Relaxed surfaces of Li4Pt7As6 (Im-3m)

Miller indices refer to the conventional cell with roughly a = 8.2 Å. A slab's termination, or an adsorbate's site, needn't be the most stable one. Unless it was free, the lattice is the bulk crystal's, which may come from another functional.

A (211) slab (24 As, 16 Li and 28 Pt atoms), relaxed in r2SCAN:
68
Lattice="7.0844 0 0 0 11.5688 0 0 0 27.5785" pbc="T T F"
Li 5.857 2.725 7.319
As 6.322 11.527 7.498
As 1.469 3.893 7.683
As 1.434 7.696 7.744
Pt 1.125 1.545 8.17
Pt 1.133 10.039 8.192
Li 3.539 11.549 8.361
Pt 3.39 2.968 8.828
Li 3.256 5.784 8.823
Pt 0.151 5.794 8.93
Pt 3.339 8.596 8.897
Pt 5.8 1.424 9.633
Pt 5.8 10.151 9.62
As 5.537 4.018 9.734
As 5.554 7.619 9.666
As 0.795 0.015 10.072
Li 1.055 3.098 10.401
Li 1.073 8.522 10.449
As 3.812 1.847 11.043
As 1.529 5.797 10.984
As 3.832 9.736 11.068
Pt 3.597 4.362 11.375
Pt 3.614 7.2 11.36
Li 5.983 5.8 11.944
Pt 2.363 0.012 12.073
Pt 5.922 2.898 12.078
Pt 5.926 8.654 12.073
Li 5.874 11.561 12.094
Pt 1.208 4.329 13.01
Pt 1.193 7.231 13.02
As 0.886 1.83 13.167
As 0.877 9.746 13.176
As 3.264 5.802 13.415
Li 3.551 2.905 13.801
Li 3.533 8.69 13.778
As 3.821 0.017 14.163
As 6.207 3.962 14.402
As 6.198 7.615 14.411
Pt 5.891 1.447 14.559
Pt 5.877 10.114 14.569
Pt 1.158 2.87 15.506
Li 1.21 5.777 15.484
Pt 4.721 5.796 15.506
Pt 1.163 8.683 15.5
Li 1.102 0.015 15.635
Pt 3.47 1.415 16.218
Pt 3.488 10.146 16.203
As 3.252 3.952 16.511
As 3.272 7.631 16.536
As 5.555 0.012 16.594
Li 6.012 2.738 17.129
Li 6.029 8.882 17.177
As 6.289 5.799 17.506
As 1.547 9.803 17.844
As 1.531 1.835 17.913
Pt 1.284 7.208 17.945
Pt 1.284 4.366 17.958
Pt 6.933 0.01 18.649
Pt 3.745 2.812 18.681
Li 3.829 -0.001 18.755
Pt 3.695 8.752 18.75
Li 3.546 5.765 19.217
Pt 5.952 4.255 19.386
Pt 5.96 7.33 19.409
As 5.651 1.911 19.834
As 5.616 9.677 19.895
As 0.763 5.743 20.081
Li 1.228 8.51 20.26

A (211) slab (24 As, 16 Li and 28 Pt atoms), relaxed in r2SCAN with the first 24 atoms held:
68
Lattice="7.0844 0 0 0 11.5688 0 0 0 27.1407" pbc="T T F"
Pt 3.542 4.338 11.285
Pt 3.542 7.23 11.285
Pt 2.361 0 12.119
Li 5.904 0 12.119
Pt 5.904 2.892 12.119
Li 5.904 5.784 12.119
Pt 5.904 8.677 12.119
Pt 1.181 4.338 12.954
Pt 1.181 7.23 12.954
As 0.871 1.825 13.173
As 0.871 9.744 13.173
As 3.233 5.784 13.351
Li 3.542 2.892 13.789
Li 3.542 8.677 13.789
As 3.852 0 14.227
As 6.213 3.959 14.405
As 6.213 7.61 14.405
Pt 5.904 1.446 14.624
Pt 5.904 10.123 14.624
Li 1.181 0 15.459
Pt 1.181 2.892 15.459
Li 1.181 5.784 15.459
Pt 4.723 5.784 15.459
Pt 1.181 8.677 15.459
Li 5.867 2.758 7.343
Li 5.867 8.811 7.343
As 6.31 0 7.479
As 1.486 3.873 7.648
As 1.486 7.696 7.648
Pt 1.125 1.528 8.144
Pt 1.125 10.04 8.144
Li 3.538 0 8.345
Pt 3.388 2.938 8.807
Li 3.241 5.784 8.791
Pt 3.388 8.631 8.807
Pt 0.166 5.784 8.861
Pt 5.796 1.417 9.643
Pt 5.796 10.152 9.643
As 5.532 4.006 9.722
As 5.532 7.563 9.722
As 0.801 0 10.072
Li 1.039 3.06 10.382
Li 1.039 8.509 10.382
As 1.492 5.784 10.923
As 3.814 1.829 11.06
As 3.814 9.74 11.06
Pt 3.471 1.415 16.247
Pt 3.471 10.154 16.247
As 3.261 3.962 16.495
As 3.261 7.607 16.495
As 5.574 0 16.635
Li 6.039 2.735 17.126
Li 6.039 8.834 17.126
As 6.292 5.784 17.481
As 1.546 1.831 17.897
Pt 1.295 4.362 17.933
Pt 1.295 7.207 17.933
As 1.546 9.738 17.897
Pt 6.969 0 18.647
Pt 3.763 2.819 18.678
Pt 3.763 8.75 18.678
Li 3.795 0 18.801
Li 3.571 5.784 19.244
Pt 5.981 4.254 19.363
Pt 5.981 7.315 19.363
As 5.676 1.916 19.823
As 5.676 9.653 19.823
As 0.8 5.784 20.037

A (111) slab (30 As, 20 Li and 35 Pt atoms), relaxed in r2SCAN with the first 31 atoms held:
85
Lattice="11.5688 0 0 5.7844 10.0189 0 0 0 25.1562" pbc="T T F"
Pt 0 0 10.962
As 5.784 1.232 11.833
As 3.959 4.393 11.833
As 7.61 4.393 11.833
Li 2.892 1.67 12.143
Li 8.677 1.67 12.143
Pt 10.123 4.175 12.143
Pt 13.015 4.175 12.143
Li 5.784 6.679 12.143
Pt 8.677 6.679 12.143
Li 11.569 6.679 12.143
Pt 14.461 6.679 12.143
Pt 10.123 9.184 12.143
Pt 13.015 9.184 12.143
As 11.569 2.108 12.452
As 7.61 8.965 12.452
As 15.528 8.965 12.452
Pt 5.784 3.34 13.323
As 11.569 4.572 14.194
As 9.744 7.733 14.194
As 13.394 7.733 14.194
Li 0 0 14.504
Pt 2.892 0 14.504
Li 5.784 0 14.504
Pt 8.677 0 14.504
Pt 1.446 2.505 14.504
Pt 10.123 2.505 14.504
Li 2.892 5.009 14.504
Li 8.677 5.009 14.504
Pt 4.338 7.514 14.504
Pt 7.23 7.514 14.504
As 11.569 4.458 7.041
As 9.645 7.79 7.041
As 13.492 7.79 7.041
Li 0 0 7.083
Li 5.784 0.044 7.496
Li 2.93 4.987 7.496
Li 8.639 4.987 7.496
As 3.843 2.218 7.57
As 7.726 2.218 7.57
Pt 10.206 2.563 7.621
Pt 12.932 2.563 7.621
As 5.784 5.582 7.57
Pt 7.322 7.557 7.621
Pt 15.815 7.557 7.621
Pt 8.685 9.918 7.621
Pt 14.452 9.918 7.621
Pt 11.569 6.679 8.556
Li 5.784 3.34 9.319
As 1.843 1.064 9.539
As 9.726 1.064 9.539
As 5.784 7.891 9.539
Pt 4.357 0.894 9.816
Pt 7.212 0.894 9.816
Pt 2.953 3.326 9.816
Pt 8.616 3.326 9.816
Li 11.569 3.469 9.798
Pt 4.38 5.798 9.816
Pt 7.188 5.798 9.816
Li 8.789 8.284 9.798
Li 14.349 8.284 9.798
As 9.741 5.624 10.062
As 13.397 5.624 10.062
As 11.569 8.79 10.062
As 3.96 2.286 14.781
As 7.609 2.286 14.781
As 5.784 5.446 14.781
Pt 11.569 6.679 15.666
Pt 4.444 0.741 16.706
Pt 7.125 0.741 16.706
As 1.988 1.148 16.715
As 9.581 1.148 16.715
Pt 2.864 3.478 16.706
Pt 8.705 3.478 16.706
Pt 4.204 5.8 16.706
Pt 7.365 5.8 16.706
As 5.784 7.723 16.715
Li 11.569 3.172 16.889
Li 8.531 8.433 16.889
Li 14.606 8.433 16.889
Li 5.784 3.34 17.243
Pt 0 0 17.27
As 9.708 5.605 17.265
As 13.43 5.605 17.265
As 11.569 8.828 17.265

A (321) slab (30 As, 20 Li and 35 Pt atoms), relaxed in r2SCAN with the first 33 atoms held:
85
Lattice="7.0844 0 0 -2.3615 17.6716 0 0 0 25.958" pbc="T T F"
As 6.213 0.729 10.909
Pt 1.181 9.151 11.053
Pt -1.181 13.569 11.053
As 3.852 4.651 11.483
Pt 5.904 3.156 11.599
Li 3.542 7.574 11.599
Pt 1.181 11.991 11.599
Li -1.181 16.409 11.599
Pt 2.361 16.409 11.599
As 3.233 10.496 11.716
Pt 1.181 1.578 12.146
Pt 5.904 5.996 12.146
As 0.871 14.418 12.289
As -0.871 8.505 12.406
Li 1.181 4.418 12.692
Li 3.542 13.254 12.692
As 3.233 0.331 12.979
As -0.871 12.09 13.096
Pt 3.542 2.84 13.239
Pt 1.181 7.258 13.239
As 3.852 16.011 13.669
Li 5.904 1.262 13.786
Pt 3.542 5.68 13.786
Li 1.181 10.098 13.786
Pt 4.723 10.098 13.786
Pt -1.181 14.516 13.786
As 5.594 4.185 13.902
Pt 1.181 12.938 14.332
Pt -1.181 17.356 14.332
As 3.233 8.107 14.475
As 1.49 2.194 14.592
Li 5.904 6.942 14.879
Li 1.181 15.778 14.879
As -0.806 17.303 7.139
Pt 1.298 15.876 7.587
Li 3.579 17.325 7.854
Pt 3.427 1.075 8.036
As 3.787 3.432 7.99
Pt 3.398 14.501 8.037
Li 1.247 8.166 8.537
As -1.62 13.06 8.507
As 3.915 7.111 8.654
Pt 5.675 2.292 8.951
Pt -1.201 15.542 8.997
Li 1.041 13.623 9.138
As 1.607 10.921 9.228
Pt 1.081 0.68 9.431
Li 5.673 5.065 9.402
Pt 2.498 5.057 9.485
Pt 3.55 9.316 9.543
As 0.815 16.857 9.658
As 0.775 3.141 9.917
Pt 5.829 7.832 9.963
Li -1.101 10.676 10.006
Pt 3.577 12.296 10.029
As 3.851 14.806 10.324
Li 3.39 2.104 10.511
As 0.845 6.609 10.707
As 3.289 11.677 15.112
As 1.557 5.682 15.362
Pt 3.516 14.241 15.375
Pt 3.502 0.983 15.511
As -0.785 9.672 15.805
Pt -0.093 3.777 15.858
Li 3.739 3.797 15.972
Pt 1.286 8.17 15.961
Li -1.016 12.772 15.966
Pt 3.485 17.101 16.035
As -1.588 15.634 16.077
Pt 3.689 6.564 16.49
Pt 1.346 10.934 16.461
As 5.567 1.829 16.763
Li 1.089 0.764 16.902
As 1.673 13.362 16.871
As 5.608 5.41 17.412
Pt 5.988 7.789 17.391
As 1.391 17.033 17.427
Li 3.606 9.353 17.501
Pt 3.844 12.327 17.468
Pt 0.065 14.928 17.612
Pt -1.054 10.805 17.949
Li 1.242 6.454 17.984
Li 3.463 15.077 18.001
As 0.823 9.197 18.326
As -1.314 13.082 18.674

A (110) slab (12 As, 8 Li and 14 Pt atoms), relaxed in r2SCAN with the first 15 atoms held:
34
Lattice="7.0844 0 0 -2.3615 6.6792 0 0 0 24.3427" pbc="T T F"
Pt 5.904 0.835 10.002
Pt -1.181 5.844 10.002
Li 3.542 0 11.448
As 0.871 1.232 11.448
Li -1.181 3.34 11.448
Pt 2.361 3.34 11.448
As 3.852 5.447 11.448
Pt 5.904 0.835 12.894
Pt -1.181 5.844 12.894
As 3.852 2.286 13.274
As 0.871 4.393 13.274
Pt 3.542 0 14.34
Li 1.181 1.67 14.34
Pt -1.181 3.34 14.34
Li 3.542 5.009 14.34
As 5.47 1.141 7.43
Pt 3.397 2.607 7.43
Pt 1.326 4.072 7.43
As -0.747 5.538 7.43
Li 1.033 1.461 8.157
Li 3.69 5.218 8.157
Pt 3.542 0 8.672
Pt -1.181 3.34 8.672
As 3.867 2.275 9.716
As 0.856 4.404 9.716
As 5.494 1.125 15.415
As -0.771 5.554 15.415
Pt 3.522 2.519 15.898
Pt 1.201 4.16 15.898
Pt 0 0 16.714
Li 3.542 0 17.118
Li -1.181 3.34 17.118
As 1.426 2.016 17.209
As 3.297 4.663 17.209
